Relaxed structures from a DFT study of the aqueous equilibrium [Cr(H2O)6]³⁺ + SO4²⁻ ⇌ [Cr(SO4)(H2O)5]⁺ + H2O; ligand, in any protonation state: sulfate

They can include metastable forms and fragments. Learned potentials proposed many of the starting structures.

A dissolved species (1 Cr, 10 H, 9 O and 1 S atoms, charge +1, quartet), relaxed in B3LYP-D4 in a continuum of water:
21
pbc="F F F"
Cr 0.451 -0.052 0.011
O -0.82 1.263 0.609
S -2.369 1.158 0.569
O -2.721 -0.038 1.365
O -2.898 2.388 1.128
O -2.735 0.969 -0.853
O -0.614 -0.332 -1.654
O 1.757 -1.443 -0.663
O 1.581 0.235 1.667
O -0.542 -1.454 1.022
O 1.53 1.41 -0.87
H -1.512 0.114 -1.562
H 1.631 -0.505 2.297
H 1.051 2.236 -1.065
H 2.594 -1.541 -0.175
H -0.632 -2.324 0.597
H 2.491 0.555 1.535
H 2.012 1.17 -1.681
H -1.463 -1.124 1.25
H 1.984 -1.43 -1.61
H -0.777 -1.255 -1.915

A dissolved species (1 Cr, 8 H, 8 O and 1 S atoms, charge +1, quartet), relaxed in B3LYP-D4 in a continuum of water:
18
pbc="F F F"
Cr 0.063 0.115 -0.002
O 0.244 -1.831 0.213
S -0.988 -2.199 -0.645
O -2.008 -2.832 0.159
O -1.391 -0.747 -1.003
O -0.598 -2.932 -1.827
O -0.419 2.04 -0.382
O 1.207 0.11 -1.663
O 1.712 0.623 1.053
O -1.042 0.283 1.677
H 2.126 -0.082 1.582
H -2.011 0.267 1.577
H -0.632 2.62 0.37
H 1.984 0.697 -1.657
H 1.656 1.406 1.629
H 0.755 0.25 -2.514
H 0.171 2.544 -0.969
H -0.83 -0.332 2.402

A dissolved species (1 Cr, 10 H, 9 O and 1 S atoms, charge +1, quartet), relaxed in B3LYP-D4 in a continuum of water:
21
pbc="F F F"
Cr -0.029 0.256 -0.354
O -1.059 -0.242 1.192
S -0.538 -0.929 2.483
O 0.094 -2.196 2.052
O -1.68 -1.132 3.354
O 0.472 -0.012 3.058
O 1.357 1.057 0.838
O 0.921 -1.502 -0.33
O -0.92 2.073 -0.408
O -1.503 -0.429 -1.541
O 1.057 0.769 -1.986
H 1.215 0.76 1.788
H 2.286 0.883 0.607
H 0.704 -1.981 0.529
H 0.709 -2.109 -1.061
H -0.338 2.848 -0.317
H -1.516 2.254 -1.156
H -2.072 -1.129 -1.173
H -1.264 -0.704 -2.444
H 0.664 1.408 -2.606
H 1.442 0.055 -2.525

A dissolved species (1 Cr, 8 H, 8 O and 1 S atoms, charge +1, quartet), relaxed in B3LYP-D4 in a continuum of water:
18
pbc="F F F"
Cr 0.115 -0.056 -0.022
O -1.001 0.809 1.346
S -1.891 1.589 0.35
O -1.205 1.072 -0.939
O -1.706 3.014 0.496
O -3.262 1.138 0.421
O 1.027 -0.814 -1.659
O -1.066 -1.692 -0.078
O 1.362 -1.013 1.254
O 1.423 1.48 -0.023
H -1.716 -1.746 -0.802
H 2.36 1.258 0.121
H 1.061 -1.782 -1.759
H 1.634 -1.919 1.022
H 1.393 2.095 -0.776
H 1.913 -0.478 -1.882
H 1.101 -1.034 2.192
H -1.543 -1.921 0.739

A dissolved species with 12 outer waters (1 Cr, 34 H, 21 O and 1 S atoms, charge +1, quartet), relaxed in B3LYP-D4 in a continuum of water:
57
pbc="F F F"
Cr -0.244 0.963 0.033
O -1.703 0.81 1.351
S -1.602 0.615 2.877
O -0.838 -0.649 3.09
O -2.958 0.52 3.39
O -0.848 1.758 3.419
O 0.776 2.153 1.292
O 0.634 -0.639 0.827
O -1.108 2.602 -0.707
O -1.251 -0.188 -1.251
O 1.287 1.165 -1.243
H 0.295 2.22 2.154
H 1.7 1.797 1.525
H 0.182 -0.967 1.635
H 0.934 -1.399 0.255
H -0.489 3.212 -1.194
H -1.946 2.48 -1.248
H -1.932 -0.815 -0.864
H -0.707 -0.731 -1.884
H 1.138 1.055 -2.219
H 2.122 0.666 -1.01
O -4.227 0.674 0.133
H -3.429 0.872 0.667
H -4.076 -0.266 -0.1
O 0.26 -1.593 -2.971
H 0.595 -0.83 -3.496
H -0.186 -2.186 -3.595
O 1.989 -0.591 3.822
H 2.257 -1.42 3.363
H 1.022 -0.545 3.691
O 0.842 4.056 -1.809
H 1.448 3.296 -1.758
H 0.785 4.268 -2.753
O -3.418 2.252 -1.932
H -3.341 1.723 -2.74
H -3.801 1.636 -1.252
O 3.078 1.132 1.945
H 2.742 0.51 2.638
H 3.289 0.57 1.169
O 3.411 -0.256 -0.501
H 3.029 -1.154 -0.625
H 4.221 -0.226 -1.032
O -3.076 -1.85 -0.29
H -2.757 -2.266 0.556
H -3.299 -2.583 -0.883
O -2.095 -2.881 2.01
H -2.774 -3.208 2.62
H -1.67 -2.127 2.479
O 1.703 -2.402 -0.821
H 1.717 -3.363 -0.699
H 1.229 -2.23 -1.672
O 1.011 0.856 -3.904
H 0.301 1.368 -4.325
H 1.815 1.067 -4.406
O 2.877 -2.773 2.338
H 2.673 -2.544 1.417
H 2.416 -3.613 2.488
